Relaxed structures: Pnma Cr3C(011) on Cmcm HfGe2(010)

2 cells of Cr3C(011) on 6 of HfGe2(010), with [100] along [101]; the film is strained by +2.6% and +0.2% in the plane and −1.2% along its normal. The learned potential PET-MAD placed the film on the substrate, for up to three pairs of terminations. DFT then relaxed up to 6 Å on each side of the interface, with the rest of the substrate held and the rest of the film rigid, and the same atoms of each slab alone.

The interface (32 C, 96 Cr, 48 Ge and 24 Hf atoms), relaxed in r2SCAN+rVV10:
200
Lattice="3.7328 3.7797 0 -11.1984 11.3392 0 0 0 40.96" pbc="T T F"
Ge 0.933 1.896 6.616
Ge -0.93 3.79 6.635
Ge 2.803 3.79 6.635
Ge -2.8 5.676 6.616
Ge 0.933 5.676 6.616
Ge -4.663 7.57 6.635
Ge -0.93 7.57 6.635
Ge -6.533 9.456 6.616
Ge -2.8 9.456 6.616
Ge -8.396 11.35 6.635
Ge -4.663 11.35 6.635
Ge -6.533 13.235 6.616
Hf -0.933 1.889 8.923
Hf -4.666 5.669 8.923
Hf -0.933 5.669 8.923
Hf -8.399 9.449 8.923
Hf -4.666 9.449 8.923
Hf -8.399 13.229 8.923
Ge -2.8 3.778 9.284
Ge 0.933 3.778 9.284
Ge -6.532 7.558 9.284
Ge -2.8 7.558 9.284
Ge -10.265 11.338 9.284
Ge -6.532 11.338 9.284
Ge -0.933 3.78 11.178
Ge 2.8 3.78 11.178
Ge -4.666 7.56 11.178
Ge -0.933 7.559 11.178
Ge -8.399 11.339 11.178
Ge -4.666 11.339 11.178
Hf 0.933 1.89 11.874
Hf -2.8 5.67 11.874
Hf 0.933 5.67 11.874
Hf -6.532 9.449 11.874
Hf -2.8 9.449 11.874
Hf -6.532 13.229 11.874
Ge -0.933 1.89 14.032
Ge -2.8 3.78 14.024
Ge 0.933 3.78 14.024
Ge -4.666 5.67 14.032
Ge -0.933 5.67 14.032
Ge -6.532 7.559 14.024
Ge -2.8 7.559 14.024
Ge -8.399 9.449 14.032
Ge -4.666 9.449 14.032
Ge -10.265 11.339 14.024
Ge -6.532 11.339 14.024
Ge -8.399 13.229 14.032
Hf -4.642 7.577 16.145
Hf -1 3.658 16.17
Hf 2.793 3.795 16.224
Hf -0.965 7.566 16.162
Hf -8.389 11.349 16.214
Hf -4.616 11.443 16.185
Ge -6.424 9.598 16.93
Ge -6.545 13.27 16.929
Ge 0.979 1.843 17.001
Ge -2.78 5.604 16.973
Ge 0.754 5.582 16.967
Ge -2.805 9.488 17.122
Ge -1.062 1.921 18.624
Ge -8.384 9.529 18.663
Hf -3.097 3.78 18.999
Hf -2.763 7.325 18.964
Hf -6.258 7.848 18.967
Ge -8.131 13.213 18.985
Hf 0.905 3.714 19.094
Hf -6.264 11.171 19.441
Ge -4.188 9.521 19.483
Hf -10.239 11.572 19.581
Ge -1.029 5.421 19.784
Ge -4.862 5.766 20.076
Cr -7.858 9.4 21.101
Cr -1.138 1.489 21.155
Cr 2.4 2.755 21.198
Cr -6.885 7.075 21.339
Cr -0.829 7.401 21.296
Cr -6.536 13.117 21.279
Cr -1.956 3.658 21.385
Cr -3.157 8.305 21.439
C 0.846 1.562 21.66
C -6.662 11.036 21.683
Cr -2.978 5.848 21.789
Cr -5.44 9.297 21.816
Cr -8.592 11.627 21.879
Cr 0.355 3.633 21.951
C -1.003 5.525 21.98
C -5.094 7.41 22.063
Cr -5.288 5.598 22.728
Cr -10.866 11.282 22.661
Cr -5.01 11.584 22.686
Cr 0.712 5.9 22.784
C -3.51 4.168 22.937
C 2.087 4.165 22.896
C -9.142 9.853 22.899
C -3.655 9.806 22.984
Cr 1.814 2.109 23.428
Cr -7.165 10.075 23.404
Cr -1.527 4.415 23.534
Cr -3.857 7.799 23.523
Cr -1.53 7.014 23.681
Cr -0.763 2.089 23.76
Cr -6.412 7.75 23.78
Cr -7.102 12.707 23.774
Cr 0.782 4.244 24.518
Cr -3.687 5.475 24.494
Cr -4.901 10.006 24.521
Cr -9.284 11.157 24.472
Cr -2.964 3.158 24.949
Cr 3.045 3.559 24.927
Cr -8.579 8.828 24.922
Cr -2.578 9.226 24.954
C -2.79 7.169 25.325
C -6.575 9.076 25.338
C -8.401 12.855 25.337
C -0.936 3.387 25.351
Cr 0.819 1.989 25.611
Cr -1.431 5.407 25.637
Cr -4.798 7.659 25.644
Cr -7.033 11.087 25.608
Cr -1.466 1.671 26.37
Cr -7.065 7.34 26.37
Cr -1.102 7.715 26.371
Cr -6.701 13.384 26.371
C -5.304 5.921 26.64
C 0.284 5.939 26.633
C -10.903 11.591 26.64
C -5.315 11.608 26.633
Cr 0.061 3.912 27.028
Cr -5.538 9.582 27.028
Cr -3.311 6.202 27.051
Cr -8.91 11.871 27.051
Cr 2.305 3.153 27.448
Cr -2.532 3.863 27.445
Cr -3.294 8.822 27.448
Cr -8.131 9.533 27.445
Cr 0.1 1.586 28.179
Cr -1.007 6.075 28.178
Cr -5.5 7.256 28.179
Cr -6.606 11.745 28.178
Cr -4.726 4.918 28.574
Cr 1.238 5.316 28.596
Cr -10.325 10.587 28.574
Cr -4.361 10.986 28.596
C 1.016 3.288 28.992
C -2.732 5.197 28.986
C -4.583 8.958 28.992
C -8.331 10.867 28.986
Cr -0.97 3.774 29.251
Cr -3.197 7.186 29.253
Cr -6.569 9.444 29.251
Cr -8.796 12.855 29.253
Cr -3.265 3.454 29.962
Cr 2.733 3.849 29.967
Cr -8.865 9.124 29.962
Cr -2.866 9.519 29.967
C -1.491 2.057 30.302
C -7.09 7.727 30.302
C -1.501 7.726 30.301
C -7.1 13.396 30.301
Cr 0.523 2.326 30.706
Cr -1.761 5.683 30.695
Cr -5.076 7.996 30.706
Cr -7.36 11.352 30.695
Cr 0.554 4.953 31.128
Cr -4.359 5.647 31.129
Cr -5.046 10.623 31.128
Cr -9.959 11.317 31.129
Cr -2.834 7.901 31.85
Cr -8.434 13.57 31.85
Cr -1.681 3.409 31.858
Cr -7.28 9.079 31.858
Cr -0.886 1.058 32.179
Cr -6.485 6.728 32.179
Cr -0.521 7.096 32.173
Cr -6.12 12.766 32.173
C 1.117 1.258 32.718
C -0.71 5.075 32.717
C -4.482 6.928 32.718
C -6.309 10.745 32.717
Cr 0.627 3.322 32.99
Cr -2.749 5.572 32.979
Cr -4.973 8.992 32.99
Cr -8.348 11.242 32.979
Cr -5.005 5.087 33.69
Cr 1.105 5.603 33.693
Cr -10.604 10.756 33.69
Cr -4.494 11.273 33.693
C -3.227 3.829 33.831
C -8.826 9.499 33.831
C 2.343 3.827 33.864
C -3.256 9.497 33.864
Cr -1.288 3.89 34.246
Cr -3.318 7.536 34.245
Cr -6.887 9.56 34.246
Cr -8.917 13.205 34.245
Cr -1.125 6.496 34.343
Cr -6.724 12.166 34.343
Cr -0.276 1.676 34.351
Cr -5.875 7.346 34.351

The strained slab of Pnma Cr3C(011) alone (32 C and 96 Cr atoms), relaxed in r2SCAN+rVV10:
128
Lattice="3.7328 3.7797 0 -11.1984 11.3392 0 0 0 26.88" pbc="T T F"
Cr 2.357 2.804 6.943
Cr -2.233 3.834 6.94
Cr -3.241 8.474 6.944
Cr -7.832 9.504 6.94
Cr -1.179 1.578 7.002
Cr -6.779 7.247 7.002
Cr -1.012 7.386 7.017
Cr -6.613 13.055 7.018
C 0.78 1.64 7.318
C -1.061 5.404 7.274
C -4.82 7.31 7.318
C -6.66 11.073 7.273
Cr -3.062 6.035 7.544
Cr -8.662 11.705 7.544
Cr 0.176 3.663 7.55
Cr -5.423 9.332 7.55
Cr -5.318 5.646 8.281
Cr 0.572 5.939 8.274
Cr -10.917 11.316 8.281
Cr -5.027 11.609 8.274
C -3.604 4.233 8.563
C 1.964 4.21 8.558
C -9.203 9.902 8.563
C -3.635 9.879 8.558
Cr 1.748 2.197 9.073
Cr -1.609 4.465 9.073
Cr -3.851 7.866 9.073
Cr -7.209 10.135 9.073
Cr -0.848 2.13 9.4
Cr -1.556 7.095 9.404
Cr -6.447 7.799 9.4
Cr -7.155 12.765 9.404
Cr 0.684 4.333 10.124
Cr -3.729 5.536 10.121
Cr -4.915 10.003 10.124
Cr -9.328 11.205 10.121
Cr -3.022 3.201 10.553
Cr 2.984 3.615 10.566
Cr -8.621 8.87 10.553
Cr -2.616 9.285 10.566
C -1.005 3.452 10.97
C -2.858 7.237 10.969
C -6.604 9.122 10.97
C -8.457 12.906 10.969
Cr 0.757 2.049 11.255
Cr -1.486 5.46 11.253
Cr -4.842 7.719 11.255
Cr -7.085 11.13 11.253
Cr -1.516 1.726 12.001
Cr -7.115 7.396 12.001
Cr -1.152 7.77 12.001
Cr -6.752 13.44 12.001
C 0.245 0.308 12.271
C -5.354 5.977 12.271
C 0.234 5.994 12.264
C -5.366 11.664 12.264
Cr 0.011 3.968 12.658
Cr -3.361 6.257 12.681
Cr -5.588 9.637 12.658
Cr -8.96 11.927 12.681
Cr 2.255 3.208 13.078
Cr -2.582 3.919 13.076
Cr -3.344 8.878 13.078
Cr -8.181 9.588 13.076
Cr 0.049 1.642 13.809
Cr -1.057 6.131 13.808
Cr -5.55 7.312 13.809
Cr -6.657 11.8 13.808
Cr -4.776 4.973 14.205
Cr 1.188 5.372 14.226
Cr -10.375 10.643 14.205
Cr -4.411 11.041 14.226
C 0.966 3.344 14.623
C -2.782 5.253 14.616
C -4.633 9.014 14.623
C -8.381 10.922 14.616
Cr -1.02 3.83 14.882
Cr -3.247 7.242 14.884
Cr -6.619 9.499 14.882
Cr -8.846 12.911 14.884
Cr -3.316 3.51 15.593
Cr 2.683 3.905 15.598
Cr -8.915 9.18 15.593
Cr -2.916 9.574 15.598
C -1.541 2.113 15.933
C -7.141 7.783 15.933
C -1.551 7.782 15.932
C -7.15 13.452 15.932
Cr 0.473 2.382 16.337
Cr -1.811 5.739 16.326
Cr -5.126 8.051 16.337
Cr -7.411 11.408 16.326
Cr 0.503 5.009 16.758
Cr -4.41 5.703 16.76
Cr -5.096 10.678 16.758
Cr -10.009 11.373 16.76
Cr -1.731 3.465 17.488
Cr -2.885 7.956 17.48
Cr -7.33 9.135 17.488
Cr -8.484 13.626 17.48
Cr -0.936 1.114 17.81
Cr -6.535 6.784 17.81
Cr -0.571 7.152 17.804
Cr -6.17 12.822 17.804
C 1.067 1.314 18.349
C -0.76 5.131 18.348
C -4.532 6.983 18.349
C -6.359 10.801 18.348
Cr 0.576 3.378 18.62
Cr -2.799 5.628 18.61
Cr -5.023 9.048 18.62
Cr -8.399 11.298 18.61
Cr -5.055 5.143 19.321
Cr 1.055 5.659 19.323
Cr -10.654 10.812 19.321
Cr -4.544 11.329 19.323
C -3.277 3.885 19.462
C 2.293 3.883 19.494
C -8.876 9.554 19.462
C -3.306 9.553 19.494
Cr -1.338 3.946 19.877
Cr -3.368 7.591 19.876
Cr -6.937 9.616 19.877
Cr -8.967 13.261 19.876
Cr -0.327 1.732 19.982
Cr -1.175 6.552 19.974
Cr -5.926 7.401 19.982
Cr -6.774 12.222 19.974

The interface (32 C, 96 Cr, 48 Ge and 24 Hf atoms), relaxed in r2SCAN+rVV10:
200
Lattice="3.7328 3.7797 0 -11.1984 11.3392 0 0 0 40.96" pbc="T T F"
Ge 0.933 1.887 6.692
Ge -2.8 5.667 6.692
Ge 0.933 5.667 6.692
Ge -6.532 9.447 6.692
Ge -2.8 9.447 6.692
Ge -6.532 13.226 6.692
Hf -0.936 3.778 6.852
Hf 2.797 3.778 6.852
Hf -4.669 7.557 6.852
Hf -0.936 7.557 6.852
Hf -8.402 11.337 6.852
Hf -4.669 11.337 6.852
Ge -0.935 1.887 8.822
Ge -4.667 5.667 8.822
Ge -0.935 5.667 8.822
Ge -8.4 9.447 8.822
Ge -4.667 9.447 8.822
Ge -8.4 13.226 8.822
Hf -2.799 3.775 9.546
Hf 0.933 3.775 9.546
Hf -6.532 7.555 9.546
Hf -2.799 7.555 9.546
Hf -10.265 11.335 9.546
Hf -6.532 11.335 9.546
Ge 0.933 1.89 11.675
Ge -0.933 3.78 11.684
Ge 2.8 3.78 11.684
Ge -2.8 5.67 11.675
Ge 0.933 5.67 11.675
Ge -4.666 7.56 11.684
Ge -0.933 7.559 11.684
Ge -6.532 9.449 11.675
Ge -2.8 9.449 11.675
Ge -8.399 11.339 11.684
Ge -4.666 11.339 11.684
Ge -6.532 13.229 11.675
Hf -0.933 1.89 13.833
Hf -4.666 5.67 13.833
Hf -0.933 5.67 13.833
Hf -8.399 9.449 13.833
Hf -4.666 9.449 13.833
Hf -8.399 13.229 13.833
Ge -2.8 3.78 14.529
Ge 0.933 3.78 14.529
Ge -6.532 7.559 14.529
Ge -2.8 7.559 14.529
Ge -10.265 11.339 14.529
Ge -6.532 11.339 14.529
Ge -0.964 3.765 16.323
Ge 2.793 3.773 16.316
Ge -0.937 7.544 16.312
Ge -4.689 7.551 16.292
Ge -4.674 11.321 16.339
Ge -8.394 11.351 16.332
Hf 0.905 1.906 17.011
Hf 0.897 5.638 17.002
Hf -2.816 5.678 16.986
Hf -2.82 9.418 16.955
Hf -6.515 13.217 17.007
Hf -6.545 9.432 17.054
Ge 0.876 3.673 19.085
Ge -2.79 3.872 19.062
Ge -4.634 5.693 19.094
Ge -4.643 9.297 19.09
Ge -8.464 9.575 19.105
Ge -10.218 11.413 19.099
Ge -2.73 7.657 19.234
Ge -8.349 13.324 19.229
Ge -1.024 1.895 19.319
Ge -6.549 7.472 19.331
Ge -0.788 5.717 19.424
Ge -6.466 11.326 19.372
Cr -8.54 11.521 20.998
Cr -2.934 5.837 21.056
Cr 1.383 4.69 21.214
Cr -4.289 10.479 21.169
Cr -2.054 3.396 21.303
Cr 3.668 3.734 21.274
Cr -7.686 9.087 21.32
Cr -1.907 9.422 21.286
Cr -3.905 7.946 21.758
Cr 1.659 2.232 21.869
C -1.919 7.492 21.947
C -7.537 13.168 21.946
C -0.232 3.587 22.014
Cr -0.662 5.611 21.959
C -5.855 9.284 21.992
Cr -6.298 11.292 21.951
Cr -3.892 4.137 22.641
Cr -0.582 1.8 22.747
Cr -6.175 7.484 22.715
Cr -9.508 9.802 22.659
C -4.429 6.157 22.82
C -10.033 11.795 22.852
C 1.141 6.08 22.953
C -4.459 11.748 22.97
Cr -2.457 6.301 23.423
Cr -4.63 9.734 23.438
Cr -8.052 11.982 23.439
Cr 0.961 4.067 23.48
Cr -2.376 8.882 23.696
Cr -7.979 14.553 23.72
Cr -1.612 3.994 23.759
Cr -7.209 9.67 23.759
Cr 1.047 1.706 24.496
Cr -0.127 6.237 24.516
Cr -4.554 7.386 24.461
Cr -5.72 11.905 24.519
Cr -1.555 1.69 24.944
Cr -3.834 5.059 24.908
Cr -7.144 7.355 24.937
Cr -9.434 10.728 24.911
C 1.952 3.414 25.32
C -1.811 5.311 25.318
C -3.644 9.08 25.302
C -7.408 10.979 25.32
Cr -0.035 3.916 25.631
Cr -2.293 7.324 25.61
Cr -5.629 9.58 25.616
Cr -7.894 12.99 25.614
Cr -0.09 0.182 26.359
Cr -2.32 3.587 26.358
Cr -5.689 5.851 26.359
Cr -7.919 9.257 26.358
C -0.559 2.168 26.628
C -6.158 7.838 26.628
C -0.57 7.855 26.622
C -6.169 13.525 26.622
Cr 1.435 2.449 27.039
Cr -0.793 5.829 27.016
Cr -4.165 8.118 27.039
Cr -6.392 11.498 27.016
Cr 1.451 5.069 27.436
Cr -3.386 5.78 27.433
Cr -4.148 10.739 27.436
Cr -8.985 11.449 27.433
Cr -0.754 3.503 28.167
Cr -1.861 7.992 28.166
Cr -6.354 9.172 28.167
Cr -7.46 13.662 28.166
Cr 0.019 1.165 28.562
Cr -3.348 3.453 28.584
Cr -5.58 6.835 28.562
Cr -8.948 9.122 28.584
C 0.162 5.205 28.98
C -3.586 7.114 28.974
C -5.437 10.875 28.98
C -9.185 12.783 28.974
Cr 1.548 3.433 29.241
Cr -1.824 5.691 29.239
Cr -4.051 9.103 29.241
Cr -7.423 11.361 29.239
Cr -1.854 1.986 29.956
Cr -4.12 5.371 29.95
Cr -7.453 7.656 29.956
Cr -9.719 11.041 29.95
C -2.345 3.974 30.29
C 3.244 3.974 30.289
C -7.945 9.644 30.29
C -2.355 9.643 30.289
Cr -0.331 4.243 30.694
Cr -2.615 7.599 30.683
Cr -5.93 9.912 30.694
Cr -8.214 13.269 30.683
Cr 0.386 1.894 31.117
Cr -0.3 6.87 31.116
Cr -5.213 7.564 31.117
Cr -5.9 12.539 31.116
Cr 1.91 4.148 31.838
Cr -2.535 5.326 31.846
Cr -3.689 9.817 31.838
Cr -8.134 10.996 31.846
Cr -1.74 2.975 32.167
Cr -5.108 5.233 32.161
Cr -7.339 8.645 32.167
Cr -10.707 10.903 32.161
C 0.263 3.175 32.706
C -1.564 6.992 32.705
C -5.336 8.844 32.706
C -7.163 12.662 32.705
Cr -0.228 5.239 32.978
Cr -3.603 7.489 32.967
Cr -5.827 10.909 32.978
Cr -9.202 13.159 32.967
Cr -0.26 1.334 33.678
Cr -3.482 3.74 33.681
Cr -5.859 7.004 33.678
Cr -9.081 9.41 33.681
C -4.081 5.746 33.819
C -9.68 11.415 33.819
C 1.489 5.744 33.852
C -4.11 11.414 33.852
Cr 1.427 3.783 34.233
Cr -2.142 5.807 34.234
Cr -4.172 9.452 34.233
Cr -7.741 11.476 34.234
Cr -1.13 3.593 34.339
Cr -1.979 8.413 34.331
Cr -6.73 9.262 34.339
Cr -7.578 14.082 34.331

The interface (32 C, 96 Cr, 48 Ge and 24 Hf atoms), relaxed in r2SCAN+rVV10:
200
Lattice="3.7328 3.7797 0 -11.1984 11.3392 0 0 0 43.2" pbc="T T F"
Ge 0.933 1.896 7.545
Ge -2.8 5.676 7.545
Ge 0.933 5.676 7.545
Ge -6.533 9.456 7.545
Ge -2.8 9.456 7.545
Ge -6.533 13.235 7.545
Ge -0.93 3.79 7.564
Ge 2.803 3.79 7.564
Ge -4.663 7.57 7.564
Ge -0.93 7.57 7.564
Ge -8.396 11.35 7.564
Ge -4.663 11.35 7.564
Hf -0.933 1.889 9.852
Hf -4.666 5.669 9.852
Hf -0.933 5.669 9.852
Hf -8.399 9.449 9.852
Hf -4.666 9.449 9.852
Hf -8.399 13.229 9.852
Ge -2.8 3.778 10.213
Ge 0.933 3.778 10.213
Ge -6.532 7.558 10.213
Ge -2.8 7.558 10.213
Ge -10.265 11.338 10.213
Ge -6.532 11.338 10.213
Ge -0.933 3.78 12.107
Ge 2.8 3.78 12.107
Ge -4.666 7.56 12.107
Ge -0.933 7.559 12.107
Ge -8.399 11.339 12.107
Ge -4.666 11.339 12.107
Hf 0.933 1.89 12.803
Hf -2.8 5.67 12.803
Hf 0.933 5.67 12.803
Hf -6.532 9.449 12.803
Hf -2.8 9.449 12.803
Hf -6.532 13.229 12.803
Ge -0.933 1.89 14.961
Ge -2.8 3.78 14.953
Ge 0.933 3.78 14.953
Ge -4.666 5.67 14.961
Ge -0.933 5.67 14.961
Ge -6.532 7.559 14.953
Ge -2.8 7.559 14.953
Ge -8.399 9.449 14.961
Ge -4.666 9.449 14.961
Ge -10.265 11.339 14.953
Ge -6.532 11.339 14.953
Ge -8.399 13.229 14.961
Hf -0.88 3.717 17.084
Hf 2.819 3.873 17.087
Hf -4.664 7.472 17.131
Hf -0.931 7.692 17.13
Hf -8.422 11.208 17.087
Hf -4.669 11.435 17.109
Ge 1.089 1.812 17.911
Ge 0.843 5.735 17.935
Ge -2.683 5.763 17.917
Ge -6.367 9.448 17.928
Ge -2.922 9.421 17.976
Ge -6.77 13.212 17.996
Ge -8.422 9.466 19.403
Ge -0.791 1.789 19.651
Ge -4.661 5.638 19.686
Hf 1.053 3.698 19.871
Hf -2.215 4.029 19.917
Hf -6.611 7.652 20.107
Hf -6.583 11.361 20.079
Hf -10.279 11.19 20.192
Hf -2.784 7.47 20.44
Ge -0.382 5.891 20.548
Ge -4.709 9.522 20.6
Ge -8.657 13.139 21.159
Cr -8.633 9.414 21.922
Cr 2.591 4.211 21.988
Cr -3.384 3.922 22.123
Cr -2.763 9.7 22.106
Cr 0.363 2.567 22.256
C -7.003 7.975 22.341
C -6.795 13.73 22.29
C -1.549 2.307 22.376
C -1.591 8.04 22.405
Cr -1.824 5.98 22.63
Cr -5.062 8.202 22.616
Cr -7.31 11.664 22.616
Cr 0.543 5.138 22.904
Cr -5.034 10.902 22.859
Cr -9.906 11.691 23.043
Cr -4.307 5.986 23.053
Cr -1.681 3.702 23.667
Cr -8.378 13.918 23.669
Cr -7.264 9.353 23.752
Cr -2.811 8.232 23.896
Cr -0.856 1.404 24.179
Cr -6.493 7.072 24.192
Cr -0.564 7.382 24.228
Cr -6.112 13.115 24.161
C -0.739 5.349 24.495
C -6.297 11.048 24.481
C 1.147 1.635 24.571
C -4.513 7.282 24.605
Cr 0.667 3.607 24.751
Cr -4.967 9.295 24.799
Cr -8.287 11.566 24.81
Cr -2.707 5.87 24.858
Cr -4.971 5.552 25.637
Cr 0.953 5.895 25.572
Cr -10.58 11.221 25.578
Cr -4.653 11.588 25.577
C 2.363 4.137 25.832
C -8.817 9.826 25.841
C -3.242 9.781 25.833
C -3.23 4.12 25.872
Cr -1.216 4.356 26.231
Cr -6.813 10.056 26.239
Cr -9.027 13.458 26.23
Cr -3.475 7.767 26.294
Cr -0.438 2.082 26.64
Cr -6.063 7.76 26.643
Cr -1.207 6.992 26.67
Cr -6.796 12.69 26.661
Cr 1.078 4.297 27.386
Cr -3.414 5.478 27.387
Cr -4.521 9.967 27.386
Cr -9.013 11.147 27.387
Cr -2.64 3.14 27.782
Cr 3.324 3.538 27.804
Cr -8.24 8.809 27.782
Cr -2.275 9.207 27.804
C -0.646 3.419 28.194
C -2.498 7.18 28.201
C -6.245 9.088 28.194
C -8.097 12.85 28.201
Cr 1.115 1.996 28.459
Cr -1.111 5.408 28.461
Cr -4.484 7.666 28.459
Cr -6.711 11.077 28.461
Cr -1.157 1.691 29.229
Cr -6.756 7.36 29.229
Cr -0.793 7.735 29.23
Cr -6.392 13.404 29.23
C -4.995 5.942 29.499
C 0.593 5.959 29.492
C -10.594 11.611 29.499
C -5.006 11.629 29.492
Cr 0.37 3.932 29.887
Cr -3.001 6.222 29.91
Cr -5.229 9.602 29.887
Cr -8.601 11.892 29.91
Cr 2.614 3.173 30.306
Cr -2.222 3.883 30.304
Cr -2.985 8.842 30.306
Cr -7.822 9.553 30.304
Cr 0.432 1.617 31.025
Cr -0.72 6.11 31.021
Cr -5.167 7.287 31.025
Cr -6.319 11.78 31.021
Cr -4.44 4.969 31.448
Cr -10.039 10.639 31.448
Cr 1.554 5.378 31.465
Cr -4.045 11.048 31.465
C 1.307 3.328 31.82
C -2.419 5.229 31.813
C -4.292 8.998 31.82
C -8.018 10.898 31.813
Cr -0.663 3.837 32.134
Cr -2.916 7.226 32.139
Cr -6.262 9.507 32.134
Cr -8.515 12.896 32.139
Cr -2.984 3.521 32.875
Cr 2.997 3.908 32.882
Cr -8.583 9.19 32.875
Cr -2.602 9.578 32.882
C -1.233 2.116 33.185
C -6.832 7.785 33.185
C -1.212 7.812 33.187
C -6.811 13.482 33.187
Cr -1.494 5.758 33.549
Cr -7.093 11.428 33.549
Cr 0.788 2.419 33.568
Cr -4.811 8.089 33.568
Cr 0.826 5.019 34.085
Cr -4.054 5.724 34.054
Cr -4.773 10.689 34.085
Cr -9.653 11.393 34.054
Cr -1.371 3.494 34.675
Cr -2.558 7.938 34.682
Cr -6.97 9.164 34.675
Cr -8.157 13.608 34.682
Cr -0.568 1.084 35.027
Cr -6.167 6.754 35.027
Cr -0.248 7.125 35.043
Cr -5.847 12.794 35.043
C 1.355 1.522 35.395
C -0.647 5.19 35.407
C -4.245 7.191 35.395
C -6.246 10.86 35.407
Cr 0.849 3.447 35.6
Cr -2.568 5.663 35.614
Cr -4.751 9.117 35.6
Cr -8.167 11.333 35.614

The strained slab of Pnma Cr3C(011) alone (32 C and 96 Cr atoms), relaxed in r2SCAN+rVV10:
128
Lattice="3.7328 3.7797 0 -11.1984 11.3392 0 0 0 26.88" pbc="T T F"
Cr -3.228 3.691 6.678
Cr 2.701 4.054 6.695
Cr -8.827 9.36 6.678
Cr -2.898 9.723 6.695
C -1.512 2.185 6.88
C -7.111 7.855 6.88
C -1.389 7.953 6.886
C -6.988 13.623 6.886
Cr 0.429 2.589 7.261
Cr -1.791 6.003 7.253
Cr -5.17 8.258 7.261
Cr -7.39 11.672 7.253
Cr 0.529 5.201 7.611
Cr -4.377 5.88 7.622
Cr -5.07 10.871 7.611
Cr -9.977 11.55 7.622
Cr -1.689 3.635 8.244
Cr -2.836 8.133 8.237
Cr -7.288 9.304 8.244
Cr -8.435 13.802 8.237
Cr -0.929 1.254 8.707
Cr -6.528 6.924 8.707
Cr -0.495 7.368 8.727
Cr -6.095 13.038 8.727
C 1.091 1.562 9.121
C -0.788 5.322 9.122
C -4.508 7.232 9.121
C -6.387 10.992 9.122
Cr 0.597 3.543 9.412
Cr -2.744 5.827 9.411
Cr -5.002 9.213 9.412
Cr -8.343 11.496 9.411
Cr -5.038 5.5 10.164
Cr 0.93 5.863 10.163
Cr -10.637 11.169 10.164
Cr -4.669 11.533 10.163
C -3.291 4.091 10.471
C 2.32 4.093 10.457
C -8.89 9.76 10.471
C -3.279 9.763 10.457
Cr -1.276 4.32 10.832
Cr -3.502 7.725 10.823
Cr -6.875 9.989 10.832
Cr -9.102 13.395 10.823
Cr -0.512 2.031 11.259
Cr -1.254 6.95 11.257
Cr -6.111 7.7 11.259
Cr -6.853 12.619 11.257
Cr 1.019 4.25 11.981
Cr -3.474 5.43 11.982
Cr -4.581 9.919 11.981
Cr -9.073 11.1 11.982
Cr -2.7 3.092 12.378
Cr 3.264 3.49 12.399
Cr -8.299 8.762 12.378
Cr -2.335 9.16 12.399
C -0.706 3.372 12.789
C -2.557 7.133 12.796
C -6.305 9.041 12.789
C -8.157 12.802 12.796
Cr 1.056 1.949 13.054
Cr -1.171 5.361 13.057
Cr -4.543 7.618 13.054
Cr -6.77 11.03 13.057
Cr -1.216 1.643 13.824
Cr -6.815 7.313 13.824
Cr -0.852 7.687 13.825
Cr -6.452 13.357 13.825
C -5.055 5.894 14.095
C 0.534 5.912 14.088
C -10.654 11.564 14.095
C -5.066 11.581 14.088
Cr 0.311 3.885 14.482
Cr -3.061 6.175 14.505
Cr -5.289 9.555 14.482
Cr -8.66 11.844 14.505
Cr 2.555 3.126 14.902
Cr -2.282 3.836 14.899
Cr -3.044 8.795 14.902
Cr -7.881 9.506 14.899
Cr 0.372 1.57 15.62
Cr -0.779 6.063 15.616
Cr -5.227 7.239 15.62
Cr -6.379 11.732 15.616
Cr -4.499 4.922 16.044
Cr -10.099 10.591 16.044
Cr 1.495 5.331 16.06
Cr -4.104 11 16.06
C 1.247 3.281 16.415
C -2.479 5.181 16.409
C -4.352 8.95 16.415
C -8.078 10.851 16.409
Cr -0.723 3.79 16.73
Cr -2.976 7.179 16.735
Cr -6.322 9.459 16.73
Cr -8.575 12.848 16.735
Cr -3.043 3.473 17.47
Cr 2.937 3.861 17.477
Cr -8.642 9.143 17.47
Cr -2.662 9.531 17.477
C -1.292 2.068 17.781
C -6.891 7.738 17.781
C -1.272 7.765 17.783
C -6.871 13.434 17.783
Cr -1.554 5.711 18.145
Cr -7.153 11.381 18.145
Cr 0.729 2.372 18.163
Cr -4.87 8.041 18.163
Cr -4.114 5.676 18.65
Cr -9.713 11.346 18.65
Cr 0.766 4.972 18.68
Cr -4.833 10.641 18.68
Cr -1.43 3.447 19.27
Cr -2.618 7.891 19.277
Cr -7.029 9.117 19.27
Cr -8.217 13.56 19.277
Cr -0.627 1.037 19.622
Cr -6.227 6.707 19.622
Cr -0.308 7.078 19.639
Cr -5.907 12.747 19.639
C 1.295 1.474 19.99
C -0.706 5.143 20.002
C -4.304 7.144 19.99
C -6.305 10.812 20.002
Cr 0.789 3.4 20.196
Cr -2.628 5.616 20.209
Cr -4.81 9.069 20.196
Cr -8.227 11.286 20.209
